Relaxed structures from a DFT study of these cases:
- an In vacancy with added H near the interface of amorphous HfO2 on amorphous In2O3
- an In vacancy near the interface of amorphous HfO2 on amorphous In2O3

They can include metastable forms and reference structures, such as a clean host or a free molecule. Learned potentials proposed many of the starting structures, and made any amorphous part.

A periodic cell (HHf40In51O158, charge +2, net moment 2 μB), relaxed in r2SCAN:
250
Lattice="11 0 0 0 11 0 0 0 26.2338" pbc="T T T"
O 10.867 9.433 0.019
Hf 7.707 8.087 0.233
O 5.845 9.428 0.241
Hf 5.566 5.446 0.337
O 9.52 7.116 0.299
O 10.965 4.488 0.43
In 1.827 5.558 0.523
O 1.052 0.758 0.551
O 3.866 6.393 0.571
In 9.791 0.158 0.666
O 7.727 0.786 0.718
O 2.691 3.593 0.988
O 2.716 9.557 1.183
In 0.721 2.766 1.28
In 5.756 0.299 1.403
In 4.363 8.266 1.397
O 3.798 1.218 1.61
O 6.447 7.154 1.636
O 8.63 9.295 1.695
O 9.851 1.927 1.921
In 10.654 8.319 1.92
In 7.914 2.916 2.072
O 5.635 4.534 2.101
O 1.459 7.145 2.073
In 2.11 0.139 2.468
O 6.151 1.945 2.672
In 4.233 3.019 2.711
O 8.3 4.856 2.811
O 1.067 5.04 2.868
O 0.202 10.157 3.022
O 1.347 2.024 3.206
O 5.593 10.11 3.205
In 6.538 5.915 3.443
O 4.251 7.518 3.378
In 7.471 9.198 3.389
In 10.115 5.366 3.615
O 10.085 7.486 3.794
In 2.463 6.47 3.854
In 10.265 1.552 3.968
O 3.556 4.504 4.135
O 8.252 2.214 4.201
O 7.208 7.55 4.52
O 2.632 10.623 4.507
In 1.666 3.625 4.61
In 6.353 0.991 4.652
O 4.364 2.011 4.682
O 10.553 3.544 4.742
In 4.21 9.121 4.795
O 7.947 10.545 4.882
In 0.743 9.615 5.016
O 2.203 8.101 5.244
O 6.426 4.968 5.404
O 1.427 5.585 5.602
O 10.71 0.534 5.693
O 9.23 5.506 5.672
In 8.986 7.543 5.693
In 8.259 3.616 5.758
In 4.801 3.667 5.897
O 5.089 10.686 6.126
In 3.218 0.866 6.184
O 6.651 2.355 6.362
O 1.864 2.551 6.362
O 4.61 7.901 6.477
O 10.322 8.975 6.481
In 8.984 10.633 6.681
In 10.884 4.927 6.926
In 2.686 6.801 6.995
In 6.016 6.359 7.051
O 4.188 5.17 7.237
O 7.539 7.945 7.234
O 9.669 3.225 7.499
In 0.393 1.678 7.562
O 4.184 2.294 7.624
O 1.893 10.975 7.671
In 5.656 9.244 7.921
In 5.98 1.277 8.059
O 10.266 6.502 8.138
O 7.416 10.69 8.082
O 1.635 5.01 8.212
O 10.122 0.251 8.414
O 1.702 7.804 8.505
O 7.39 5.346 8.574
In 0.475 9.464 8.59
In 3.134 3.728 8.708
In 8.564 7.267 8.936
O 5.393 7.4 8.922
O 4.751 10.795 9.007
O 1.56 2.269 9.37
In 8.573 3.705 9.427
O 6.922 2.325 9.549
In 2.873 0.47 9.638
In 0.76 6.149 9.676
O 9.639 8.988 9.686
In 8.585 0.087 9.964
O 4.511 4.354 10.21
In 6.087 5.923 10.177
H 3.641 7.362 10.193
O 10.301 4.589 10.254
O 1.532 10.085 10.423
O 9.381 1.986 10.722
O 2.961 7.021 10.806
O 7.955 7.11 10.943
O 6.79 10.088 10.861
In 0.348 2.898 11.055
O 3.712 1.636 11.197
In 5.558 2.695 11.171
O 0.309 7.18 11.419
O 7.318 4.355 11.464
O 1.677 4.64 11.563
In 9.533 8.315 11.744
In 1.898 8.591 11.766
In 3.631 5.31 11.993
O 8.927 10.321 12.036
O 5.432 6.438 12.072
O 6.734 1.565 12.426
In 8.384 2.84 12.515
O 0.887 1.548 12.745
In 0.066 5.559 12.787
In 7.395 6.122 12.813
O 10.25 3.712 12.988
In 6.986 10.619 12.978
In 2.936 2.198 13.075
O 4.573 3.567 13.078
O 0.368 9.1 13.246
O 9.317 6.899 13.385
O 3.248 8.778 13.377
In 10.329 10.882 13.488
O 6.268 8.717 13.813
O 9.246 1.583 14.039
O 3.689 5.907 14.068
O 1.692 3.758 14.223
O 7.279 3.639 14.389
O 3.656 0.801 14.457
Hf 0.154 2.565 14.611
O 6.244 6.17 14.628
Hf 4.484 7.753 14.565
O 9.06 9.435 14.648
In 2.232 10.217 14.627
O 0.655 6.275 14.693
Hf 5.359 4.178 14.899
O 6.938 0.329 15.039
O 0.568 0.47 15.168
Hf 10.408 7.937 15.154
O 6.49 8.61 15.286
Hf 2.302 5.355 15.491
Hf 7.958 2.133 15.649
O 9.734 3.503 15.749
O 1.188 8.746 15.719
O 3.59 3.754 15.942
O 3.88 9.582 15.988
Hf 4.901 0.506 16.136
O 5.879 2.488 16.238
O 9.074 6.339 16.158
O 3.409 7.048 16.24
Hf 8.113 9.977 16.407
Hf 7.126 6.696 16.457
O 9.204 0.696 16.601
O 0.959 2.416 16.607
O 5.713 5.201 16.77
O 9.835 8.837 16.965
Hf 9.378 4.63 17.325
Hf 2.399 8.482 17.316
Hf 0.157 0.762 17.407
O 1.784 4.971 17.4
O 6.303 10.784 17.413
O 3.585 1.006 17.538
O 8.047 3.107 17.541
O 7.207 8.364 17.466
Hf 2.614 3.033 17.675
O 1.338 10.223 18.007
Hf 6.269 3.857 18.082
O 0.848 7.376 18.107
O 7.65 5.557 18.253
O 4.449 3.234 18.595
O 10.639 4.4 18.793
O 8.545 10.128 18.796
O 10.093 1.492 19.03
O 1.526 1.597 18.959
Hf 10.244 8.56 18.97
O 3.273 8.977 19.138
Hf 6.56 9.657 19.065
Hf 2.936 0.074 19.401
Hf 1.288 5.747 19.356
O 5.872 7.844 19.517
O 2.167 3.814 19.646
O 3.224 6.178 19.62
O 9.045 7.244 19.813
O 4.986 10.734 19.868
Hf 0.247 2.869 20.139
O 6.14 4.421 20.101
Hf 7.161 6.371 20.241
Hf 8.961 0.488 20.413
O 10.55 9.941 20.391
O 7.229 1.746 20.577
Hf 4.112 3.6 20.553
O 0.483 7.461 20.583
Hf 4.059 7.612 20.558
O 3.658 1.636 20.823
O 7.201 10.186 21.029
O 0.322 4.885 21.17
O 2.002 10.649 21.219
O 9.605 2.412 21.333
O 8.478 5.084 21.26
Hf 5.655 0.719 21.536
O 5.486 6.558 21.551
Hf 7.493 3.427 21.826
Hf 9.92 6.493 21.848
Hf 0.889 9.063 21.826
O 1.115 2.419 21.988
O 3.217 4.652 22.007
O 7.834 7.505 21.997
O 5.405 2.787 22.148
O 2.792 7.997 22.079
O 9.279 0.085 22.39
O 10.024 8.472 22.673
O 4.282 10.861 22.73
Hf 2.511 1.012 22.818
Hf 8.041 9.501 22.884
Hf 1.333 4.39 23.009
O 6.501 4.713 23.206
O 0.674 6.418 23.176
Hf 10.251 1.71 23.282
Hf 6.512 6.733 23.403
O 6.795 0.244 23.521
O 8.238 2.707 23.509
Hf 4.477 4.327 23.628
O 6.152 8.762 23.61
O 0.827 0.485 23.749
O 3.035 2.747 23.827
O 9.241 6.205 23.902
O 1.178 8.947 23.885
O 10.783 3.586 24.006
O 4.59 6.356 24.024
Hf 2.644 7.236 24.051
O 2.499 5.154 24.52
Hf 5.043 10.241 24.538
Hf 10.468 7.805 24.72
O 8.563 8.937 24.803
O 3.143 0.352 24.882
O 9.406 1.075 25.041
O 3.54 8.836 24.968
Hf 7.459 1.697 25.106
In 9.394 4.649 25.314
O 6.917 6.485 25.436
O 4.985 3.831 25.53
O 5.496 1.073 25.58
O 1.268 7.256 25.634
Hf 1.794 10.019 25.595
In 3.583 2.174 25.882
O 7.843 3.512 26.178

A periodic cell (HHf40In51O158), relaxed in r2SCAN:
250
Lattice="11 0 0 0 11 0 0 0 26.2338" pbc="T T T"
O 10.876 9.48 0.008
O 5.834 9.467 0.229
Hf 5.483 5.556 0.291
O 9.52 7.164 0.302
Hf 7.702 8.132 0.278
O 10.967 4.522 0.354
O 1.041 0.86 0.539
O 3.786 6.503 0.522
In 9.836 0.22 0.71
O 7.745 0.786 0.723
In 1.724 5.684 0.754
O 2.7 3.682 0.985
O 2.766 9.743 1.097
In 5.74 0.359 1.392
In 0.72 2.893 1.396
In 4.279 8.345 1.422
O 3.793 1.309 1.6
O 6.396 7.208 1.62
O 8.634 9.302 1.734
In 10.693 8.346 1.95
O 9.845 1.995 1.955
O 5.616 4.635 2.043
In 7.914 2.976 2.068
O 1.501 7.328 2.11
In 2.101 0.194 2.462
O 6.13 2.041 2.634
In 4.219 3.146 2.673
O 0.984 4.796 2.828
O 8.305 4.913 2.78
O 0.147 10.238 3.009
O 5.63 10.229 3.205
O 1.313 1.99 3.266
In 6.543 5.968 3.423
O 4.206 7.672 3.391
In 7.472 9.274 3.438
In 10.133 5.34 3.628
In 2.388 6.582 3.831
O 10.088 7.473 3.811
In 10.225 1.576 4.018
O 3.542 4.656 4.093
O 8.216 2.275 4.191
O 7.207 7.596 4.524
O 2.594 10.665 4.5
In 6.288 1.057 4.6
O 4.266 2.172 4.633
In 1.698 3.647 4.57
O 10.554 3.526 4.871
In 4.181 9.188 4.902
O 7.927 10.621 4.934
In 0.687 9.673 5.012
O 2.095 8.17 5.267
O 6.414 5.033 5.384
O 1.414 5.611 5.557
O 10.632 0.523 5.737
O 9.214 5.479 5.656
In 9.007 7.509 5.691
In 8.203 3.642 5.787
In 4.799 3.751 5.893
O 5.028 10.899 6.017
In 3.139 0.951 6.137
O 6.596 2.389 6.348
O 1.785 2.614 6.394
O 4.451 7.757 6.367
O 10.303 8.972 6.505
In 10.917 4.804 6.847
In 8.897 10.542 6.762
In 5.968 6.534 6.987
In 2.637 6.811 6.965
O 4.228 5.161 7.317
O 7.617 7.843 7.264
O 9.63 3.188 7.547
In 0.309 1.647 7.563
O 4.14 2.265 7.617
O 1.802 10.999 7.661
In 5.88 1.104 7.89
O 10.336 6.399 8.037
O 1.635 5 8.198
O 7.348 10.58 8.195
O 10.019 0.243 8.476
O 1.702 7.806 8.529
O 7.389 5.234 8.55
In 0.434 9.446 8.572
In 3.123 3.716 8.664
In 8.639 7.057 8.887
O 5.339 7.326 9.006
O 4.607 10.791 8.996
In 5.931 9.246 9.222
O 1.509 2.281 9.382
In 8.567 3.644 9.434
O 6.937 2.109 9.484
In 2.771 0.487 9.625
In 0.756 6.168 9.64
O 9.655 8.82 9.586
In 8.446 0.237 10.02
In 6.074 5.728 10.126
O 4.501 4.218 10.226
H 3.613 7.249 10.159
O 10.272 4.662 10.322
O 1.486 10.068 10.433
O 9.386 2.056 10.757
O 2.945 6.949 10.804
O 7.909 7.054 10.874
O 6.838 10.008 10.9
In 5.553 2.511 11.104
In 0.35 2.935 11.071
O 3.677 1.549 11.235
O 7.308 4.293 11.428
O 0.3 7.219 11.411
O 1.677 4.617 11.603
In 9.461 8.323 11.617
In 1.923 8.568 11.744
In 3.642 5.237 11.995
O 5.425 6.376 12.008
O 9.084 10.358 11.993
O 6.806 1.487 12.378
In 8.38 2.851 12.557
In 0.018 5.582 12.728
O 0.878 1.554 12.754
In 7.379 6.139 12.756
In 7.09 10.531 12.937
O 10.249 3.727 13.033
In 2.936 2.158 13.096
O 4.595 3.494 13.081
O 9.305 6.946 13.327
O 3.318 8.707 13.35
O 0.553 9.155 13.332
In 10.415 10.894 13.455
O 6.316 8.65 13.794
O 9.265 1.564 14.052
O 3.741 5.845 14.081
O 1.719 3.717 14.243
O 7.285 3.591 14.387
O 3.644 0.741 14.462
Hf 0.159 2.557 14.626
O 6.28 6.13 14.601
O 0.669 6.266 14.648
Hf 4.513 7.716 14.571
O 9.103 9.436 14.621
In 2.232 10.138 14.602
Hf 5.363 4.151 14.879
O 6.961 0.285 15.014
Hf 10.439 7.935 15.133
O 0.594 0.462 15.193
O 6.538 8.557 15.268
Hf 2.304 5.333 15.475
Hf 7.969 2.088 15.652
O 9.732 3.475 15.764
O 1.208 8.707 15.769
O 3.609 3.738 15.95
O 3.912 9.53 15.978
Hf 4.907 0.473 16.12
O 9.101 6.309 16.136
O 5.885 2.45 16.225
O 3.415 7.014 16.236
Hf 7.156 6.669 16.435
Hf 8.133 9.947 16.389
O 9.217 0.665 16.608
O 0.962 2.414 16.625
O 5.734 5.184 16.752
O 9.844 8.801 16.949
Hf 9.383 4.609 17.33
Hf 2.43 8.447 17.34
Hf 0.183 0.737 17.399
O 1.79 4.956 17.384
O 6.322 10.755 17.393
O 3.595 0.972 17.523
O 8.049 3.08 17.545
O 7.215 8.334 17.456
Hf 2.63 3.019 17.669
O 1.352 10.194 18.022
Hf 6.279 3.844 18.072
O 0.864 7.359 18.116
O 7.665 5.542 18.243
O 4.47 3.198 18.588
O 10.652 4.383 18.785
O 8.563 10.107 18.783
O 10.116 1.476 19.019
O 1.549 1.577 18.957
Hf 10.262 8.55 18.968
Hf 6.577 9.643 19.056
O 3.296 8.969 19.159
Hf 2.954 0.058 19.411
Hf 1.301 5.733 19.356
O 5.88 7.84 19.526
O 2.191 3.804 19.626
O 3.231 6.199 19.596
O 9.053 7.239 19.795
O 5.014 10.737 19.855
Hf 0.269 2.853 20.133
O 6.148 4.421 20.086
Hf 7.17 6.369 20.247
Hf 8.982 0.479 20.405
O 10.56 9.931 20.39
O 7.25 1.741 20.563
Hf 4.142 3.572 20.55
O 0.49 7.458 20.583
Hf 4.07 7.595 20.591
O 3.666 1.618 20.826
O 7.224 10.182 21.013
O 0.347 4.881 21.145
O 8.494 5.079 21.25
O 2.013 10.632 21.224
O 9.624 2.405 21.318
Hf 5.685 0.705 21.541
O 5.503 6.553 21.57
Hf 7.511 3.419 21.821
Hf 0.903 9.048 21.841
Hf 9.928 6.495 21.855
O 1.133 2.408 21.972
O 3.246 4.653 21.957
O 7.848 7.511 21.977
O 5.431 2.775 22.131
O 2.794 7.967 22.105
O 9.296 0.086 22.382
O 10.027 8.479 22.672
O 4.295 10.852 22.713
Hf 2.543 1.024 22.811
Hf 8.048 9.508 22.887
Hf 1.354 4.402 22.996
O 6.521 4.718 23.187
O 0.643 6.408 23.168
Hf 10.264 1.709 23.284
Hf 6.58 6.732 23.434
O 6.803 0.245 23.493
O 8.251 2.69 23.492
Hf 4.48 4.365 23.619
O 6.155 8.764 23.588
O 0.855 0.491 23.76
O 3.04 2.777 23.799
O 9.186 6.227 23.887
O 1.174 8.947 23.897
O 10.776 3.601 23.951
O 4.654 6.374 24.09
Hf 2.647 7.244 24.116
O 2.553 5.175 24.433
Hf 5.052 10.249 24.547
Hf 10.457 7.83 24.745
O 3.172 0.418 24.847
O 8.54 8.946 24.802
O 9.426 1.063 25.034
O 3.527 8.888 24.953
Hf 7.482 1.698 25.12
In 9.396 4.661 25.283
O 4.987 3.873 25.517
O 6.947 6.505 25.46
O 5.514 1.102 25.561
O 1.227 7.21 25.618
Hf 1.773 10.129 25.561
In 3.567 2.238 25.884
O 7.885 3.487 26.15

A periodic cell (HHf40In51O158), relaxed in r2SCAN:
250
Lattice="11 0 0 0 11 0 0 0 26.2338" pbc="T T T"
O 9.56 7.111 0.177
Hf 7.731 8.127 0.201
O 5.842 9.387 0.316
O 0.024 4.573 0.427
Hf 5.797 5.369 0.383
In 1.883 5.644 0.41
O 4.07 6.296 0.514
In 9.845 0.241 0.641
O 1.061 0.876 0.588
O 7.754 0.932 0.742
O 2.737 3.678 0.948
O 2.748 9.784 1.032
In 4.085 8.254 1.17
In 5.855 0.265 1.507
In 0.81 2.961 1.479
O 3.945 1.289 1.708
O 6.88 6.924 1.716
O 8.648 9.29 1.657
In 10.765 8.245 1.845
O 1.63 7.21 1.904
O 9.918 1.968 1.951
In 7.96 2.836 1.957
O 5.8 4.35 2.115
In 2.221 0.147 2.481
O 6.356 1.87 2.915
In 4.357 2.964 2.932
O 1.084 4.734 2.99
O 0.302 10.112 2.996
O 4.301 7.605 3.141
In 7.412 8.69 3.249
O 1.534 1.964 3.278
O 8.453 4.363 3.297
O 5.828 10.08 3.304
In 6.712 5.535 3.554
In 2.562 6.345 3.568
O 9.976 7.367 3.64
In 10.509 1.347 3.87
In 10.308 5.283 3.904
O 3.597 4.525 4.128
O 2.795 10.453 4.511
O 7.075 7.184 4.64
In 6.399 0.674 4.716
O 8.551 1.31 4.716
O 4.408 1.941 4.842
O 10.538 3.273 4.782
In 1.74 3.555 4.773
In 4.325 8.87 4.843
In 0.922 9.426 4.933
O 8.153 9.582 4.992
O 2.27 7.834 5.084
O 6.681 4.525 5.512
O 0.126 0.404 5.59
In 8.51 3.322 5.617
In 9.008 7.627 5.635
O 1.268 5.403 5.723
O 9.404 5.541 5.871
O 5.137 10.522 6.097
In 3.216 0.677 6.243
O 4.642 7.332 6.213
In 9.203 10.759 6.222
In 5.202 3.217 6.292
O 6.797 1.815 6.521
O 2.016 2.463 6.539
O 10.55 8.905 6.459
In 2.847 6.393 6.782
In 6.279 6.27 6.887
O 4.426 4.827 7.318
O 7.76 7.754 7.315
O 9.741 3.115 7.405
In 10.862 4.992 7.351
In 0.354 1.568 7.531
O 1.671 10.835 7.727
O 4.289 1.861 7.891
In 5.886 0.305 8.027
O 9.634 0.405 8.094
O 1.839 4.998 8.281
O 2.303 7.716 8.345
O 10.746 6.857 8.441
In 0.597 9.014 8.407
O 7.561 5.214 8.476
In 3.173 3.502 8.622
O 4.2 10.3 8.749
O 5.557 7.234 8.976
In 8.783 7.202 8.979
H 6.213 7.966 8.999
In 8.609 3.337 9.224
O 7.042 1.537 9.317
O 1.495 2.177 9.376
O 6.902 9.746 9.453
In 2.689 0.418 9.618
In 3.884 8.453 9.55
O 10.423 4.456 9.7
O 9.844 9.123 9.698
In 8.664 0.042 9.937
In 1.205 6.084 9.911
In 6.309 5.528 10.137
O 4.517 4.149 10.178
O 1.862 9.63 10.332
O 5.992 9.543 10.614
O 9.461 1.889 10.717
In 5.614 2.355 10.721
O 7.287 3.786 10.865
O 8.095 7.053 10.932
In 0.315 3.003 11.014
O 3.058 7.113 10.998
O 3.786 1.391 11.13
O 1.715 4.674 11.519
O 0.336 7.094 11.522
In 9.653 8.366 11.703
In 3.724 5.339 11.999
O 5.696 5.998 12.002
O 8.611 10.236 12.004
In 1.831 8.523 12.083
O 6.607 1.383 12.271
In 8.223 2.822 12.437
In 6.519 10.393 12.529
O 1.022 1.82 12.735
O 10.11 3.795 12.753
In 3.049 2.183 12.921
In 7.22 6.994 12.946
In 0.018 5.589 13.005
O 4.415 3.668 13.146
O 0.101 9.246 13.19
O 5.916 8.65 13.356
O 9.321 7.096 13.463
O 3.139 9.115 13.53
In 9.838 10.832 13.661
O 9.159 1.724 13.975
O 7.091 3.56 14.167
O 3.913 6.128 14.172
O 1.355 4.174 14.27
O 3.597 1.004 14.534
Hf 0.078 2.674 14.529
O 6.646 6.151 14.748
O 0.719 6.637 14.658
In 2.103 10.51 14.717
Hf 5.344 4.436 14.82
Hf 4.468 8.158 14.822
O 8.761 9.384 14.806
O 0.332 0.572 15.06
O 6.798 0.485 15.181
Hf 10.338 8.064 15.222
Hf 2.323 5.571 15.49
Hf 7.816 2.3 15.596
O 9.644 3.714 15.614
O 1.102 8.952 15.685
O 3.49 3.935 15.894
O 6.053 8.496 16.02
O 3.74 9.828 16.047
Hf 4.868 0.688 16.159
O 5.797 2.712 16.268
O 9.18 6.63 16.324
O 3.249 7.259 16.324
O 9.056 0.942 16.544
O 0.881 2.441 16.52
Hf 7.984 10.211 16.524
Hf 7.053 6.922 16.602
O 5.589 5.426 16.788
O 10.036 9.621 17.009
Hf 9.349 4.78 17.254
O 1.629 5.118 17.336
Hf 2.2 8.641 17.341
Hf 10.997 0.793 17.366
O 7.97 3.307 17.451
O 6.128 10.777 17.505
O 3.608 1.243 17.611
Hf 2.5 3.182 17.613
O 7.864 8.482 17.788
O 1.473 10.509 17.878
Hf 6.171 4.039 18.023
O 0.582 7.566 18.055
O 7.603 5.662 18.285
O 4.325 3.495 18.552
O 10.545 4.497 18.771
Hf 9.889 8.699 18.825
O 8.367 10.528 18.827
O 1.446 1.757 18.938
O 10.028 1.621 19.023
O 3.129 9.131 19.143
Hf 6.512 9.744 19.142
Hf 2.874 0.238 19.348
Hf 1.148 5.894 19.314
O 5.808 7.872 19.283
O 3.078 6.354 19.519
O 2.075 3.974 19.616
O 8.989 7.274 19.913
O 4.904 10.76 19.949
Hf 0.193 2.991 20.111
O 6.064 4.515 20.107
Hf 7.1 6.455 20.226
O 10.437 9.994 20.249
Hf 8.904 0.669 20.437
Hf 3.98 7.753 20.43
Hf 4.038 3.716 20.518
O 7.158 1.854 20.609
O 0.444 7.511 20.567
O 3.629 1.756 20.799
O 7.137 10.287 21.093
O 0.244 4.978 21.156
O 1.885 10.83 21.201
O 9.554 2.54 21.346
O 8.4 5.176 21.263
O 5.434 6.776 21.464
Hf 5.587 0.826 21.551
Hf 0.818 9.167 21.69
Hf 7.404 3.55 21.832
Hf 9.867 6.583 21.803
O 1.061 2.531 21.988
O 3.167 4.784 21.967
O 7.766 7.633 22.015
O 2.751 8.159 21.97
O 5.335 2.895 22.172
O 9.299 0.184 22.4
O 9.993 8.579 22.607
Hf 2.463 1.137 22.824
O 4.24 10.969 22.763
Hf 8.043 9.596 22.888
Hf 1.291 4.502 22.977
O 6.414 4.869 23.148
O 0.682 6.543 23.121
Hf 10.212 1.858 23.292
Hf 6.391 6.885 23.357
O 8.175 2.835 23.518
O 6.768 0.391 23.559
Hf 4.408 4.441 23.62
O 6.149 8.91 23.658
O 2.995 2.869 23.812
O 1.152 9.124 23.777
O 0.81 0.681 23.859
O 9.268 6.314 23.858
O 4.48 6.512 23.87
Hf 2.592 7.382 23.922
O 10.735 3.733 23.992
O 2.479 5.273 24.482
Hf 10.483 7.913 24.637
Hf 5.018 10.352 24.57
O 8.592 9.039 24.795
O 3.157 0.506 24.881
O 3.508 8.942 24.942
O 9.351 1.195 25.044
Hf 7.416 1.799 25.076
In 9.446 4.861 25.373
O 6.853 6.59 25.372
O 5.069 3.869 25.465
O 1.283 7.38 25.534
Hf 1.726 10.214 25.514
O 5.517 1.092 25.687
In 3.623 2.262 25.941
O 7.808 3.732 26.207
O 10.868 9.507 26.221

A periodic cell (HHf40In51O158), relaxed in r2SCAN:
250
Lattice="11 0 0 0 11 0 0 0 26.2338" pbc="T T T"
O 10.855 9.477 0
O 9.517 7.119 0.238
Hf 7.687 8.149 0.222
O 5.882 9.456 0.185
Hf 5.554 5.506 0.317
O 0.011 4.515 0.385
In 1.827 5.653 0.523
O 0.989 0.827 0.624
O 3.896 6.48 0.597
In 9.818 0.217 0.734
O 7.714 0.862 0.79
O 2.704 3.647 1.006
O 2.816 9.666 1.117
In 5.714 0.315 1.404
In 0.711 2.882 1.484
O 3.78 1.269 1.622
O 6.434 7.17 1.613
In 4.38 8.323 1.579
O 8.637 9.282 1.701
In 10.714 8.212 1.869
O 1.529 7.175 2.007
O 9.783 1.99 2.083
In 7.832 2.938 2.083
O 5.667 4.503 2.053
In 2.08 0.115 2.47
In 4.201 3.072 2.676
O 8.305 4.873 2.698
O 6.126 1.909 2.775
O 0.979 4.654 2.902
O 5.472 9.931 3.024
O 0.219 10.02 2.986
O 1.272 1.867 3.33
In 6.556 5.922 3.389
In 7.417 9.26 3.368
O 4.26 7.441 3.521
In 10.1 5.127 3.651
In 2.323 6.416 3.732
O 10.183 7.28 3.732
In 10.082 1.612 4.14
O 3.519 4.559 4.098
O 7.232 7.566 4.443
O 8.135 2.42 4.491
O 2.62 10.547 4.537
In 1.71 3.503 4.62
In 6.326 1.098 4.748
O 4.172 2.084 4.683
O 7.956 10.643 4.823
O 10.646 3.434 5.003
In 4.154 9.006 4.979
In 0.752 9.548 4.963
O 2.168 8.004 5.233
O 6.313 5.038 5.34
O 1.326 5.519 5.536
In 9.087 7.406 5.517
O 9.146 5.356 5.626
O 10.689 0.455 5.726
In 4.742 3.733 5.815
O 5.018 10.754 6.003
In 3.121 0.864 6.163
In 7.931 3.667 6.243
O 6.288 2.304 6.521
O 1.901 2.625 6.546
O 10.418 8.824 6.456
In 9.035 10.433 6.645
In 10.818 4.759 6.84
O 4.412 7.761 6.764
In 6.11 6.481 6.921
In 2.573 6.564 6.867
O 7.763 7.761 7.017
O 4.094 5 7.288
In 0.3 1.596 7.607
O 9.689 3.089 7.639
O 1.787 10.94 7.622
O 7.318 10.237 7.828
In 5.673 0.577 7.981
O 3.916 1.747 8.09
O 7.243 4.764 8.111
O 1.487 5.06 8.248
O 9.787 5.939 8.343
O 10.009 0.119 8.472
O 1.983 7.799 8.485
In 2.983 3.603 8.584
In 0.624 9.5 8.578
In 8.341 7.615 8.944
O 5.945 7.116 8.964
In 4.146 8.218 9.048
O 7.658 9.74 9.171
O 4.455 10.22 9.173
O 1.445 2.237 9.408
In 8.944 4.091 9.412
O 6.734 1.544 9.458
In 0.496 6.387 9.555
O 10.292 8.307 9.576
In 2.867 0.528 9.673
In 6.12 5.284 9.896
In 8.477 0.526 10.065
O 4.41 4.077 10.14
O 1.579 10.055 10.467
O 9.517 2.217 10.697
O 10.541 4.794 10.651
O 7.386 3.924 10.912
O 3.51 7.336 10.887
In 5.566 2.36 11.038
O 8.24 7.233 10.959
In 0.466 2.939 11.143
O 3.712 1.452 11.366
O 0.738 7.096 11.549
In 9.915 8.337 11.673
O 5.773 5.983 11.829
In 2.168 8.615 11.845
O 9.029 10.312 11.822
O 2.002 4.314 11.896
In 3.785 5.422 11.905
O 7.008 1.268 12.155
H 5.626 8.796 12.21
In 8.361 2.939 12.499
O 0.898 1.594 12.801
In 0.167 5.521 12.806
In 7.366 6.799 12.792
O 6.154 8.777 13.024
In 2.933 2.451 13.087
O 4.694 3.581 13.054
O 10.231 3.741 13.088
O 0.332 9.162 13.219
In 10.433 0.025 13.304
In 7.362 10.562 13.257
O 9.436 7.06 13.382
O 3.349 8.993 13.521
O 9.184 1.575 14.002
O 3.874 6.035 14.084
O 7.242 3.609 14.268
O 1.611 3.839 14.406
O 3.599 1.042 14.58
O 6.415 6.321 14.599
O 8.842 9.54 14.569
Hf 0.102 2.611 14.677
O 0.704 6.408 14.676
In 2.264 10.406 14.712
Hf 5.397 4.386 14.785
Hf 4.594 8.005 14.818
O 6.848 0.427 15.12
Hf 10.444 8.067 15.061
O 0.491 0.512 15.168
Hf 2.37 5.489 15.476
Hf 7.928 2.244 15.67
O 9.668 3.59 15.746
O 1.242 8.816 15.651
O 6.326 8.578 15.752
O 3.645 3.91 15.924
O 3.874 9.74 16.055
Hf 4.888 0.654 16.176
O 9.137 6.521 16.199
O 5.9 2.614 16.288
O 3.412 7.184 16.296
Hf 7.157 6.889 16.525
Hf 8.062 10.076 16.466
O 9.127 0.826 16.596
O 0.887 2.444 16.66
O 5.754 5.369 16.718
O 9.987 9.249 16.838
Hf 9.368 4.752 17.321
Hf 0.087 0.777 17.418
O 1.751 5.079 17.353
Hf 2.285 8.549 17.355
O 6.25 10.764 17.469
O 3.631 1.17 17.616
O 8.033 3.232 17.552
Hf 2.576 3.143 17.653
O 7.788 8.395 17.779
O 1.472 10.387 17.889
Hf 6.233 3.993 18.026
O 0.686 7.495 18.097
O 7.653 5.64 18.279
O 4.398 3.43 18.565
O 10.615 4.477 18.786
Hf 9.946 8.624 18.826
O 8.509 10.381 18.798
O 10.078 1.577 19.047
O 1.504 1.672 18.977
Hf 6.575 9.701 19.118
O 3.187 9.053 19.159
Hf 2.92 0.159 19.389
Hf 1.218 5.842 19.36
O 5.837 7.857 19.366
O 2.132 3.907 19.623
O 3.155 6.288 19.561
O 9.047 7.223 19.897
O 4.959 10.713 19.928
Hf 0.24 2.936 20.145
O 6.119 4.474 20.099
Hf 7.134 6.411 20.245
O 10.511 9.916 20.249
Hf 8.947 0.6 20.436
Hf 4.092 3.66 20.539
Hf 4.03 7.693 20.502
O 7.203 1.79 20.598
O 0.492 7.433 20.612
O 3.671 1.698 20.782
O 7.203 10.235 21.043
O 0.295 4.913 21.177
O 1.935 10.741 21.212
O 8.441 5.122 21.27
O 9.586 2.48 21.354
O 5.465 6.669 21.514
Hf 5.626 0.767 21.561
Hf 0.848 9.094 21.734
Hf 7.459 3.476 21.837
Hf 9.902 6.521 21.838
O 1.099 2.47 21.991
O 3.196 4.715 21.988
O 7.799 7.568 21.996
O 2.777 8.063 22.029
O 5.373 2.84 22.156
O 9.321 0.115 22.384
O 10.007 8.518 22.627
O 4.245 10.938 22.747
Hf 2.461 1.055 22.841
Hf 8.035 9.552 22.882
Hf 1.308 4.435 23.025
O 6.462 4.781 23.179
O 0.661 6.46 23.182
Hf 10.215 1.775 23.323
Hf 6.484 6.799 23.394
O 6.776 0.296 23.515
O 8.187 2.722 23.51
Hf 4.445 4.38 23.621
O 6.134 8.824 23.592
O 0.802 0.596 23.83
O 2.996 2.808 23.82
O 1.152 9.037 23.813
O 9.223 6.267 23.884
O 10.726 3.665 23.988
O 4.566 6.415 24.001
Hf 2.62 7.304 23.996
O 2.491 5.217 24.517
Hf 5.026 10.28 24.554
Hf 10.465 7.875 24.677
O 8.556 8.985 24.789
O 3.117 0.416 24.901
O 3.514 8.906 24.883
O 9.372 1.103 25.076
Hf 7.446 1.749 25.136
In 9.391 4.781 25.379
O 6.91 6.533 25.415
O 4.966 3.882 25.512
O 5.485 1.119 25.603
O 1.276 7.364 25.586
Hf 1.78 10.046 25.587
In 3.54 2.229 25.889
O 7.843 3.557 26.168
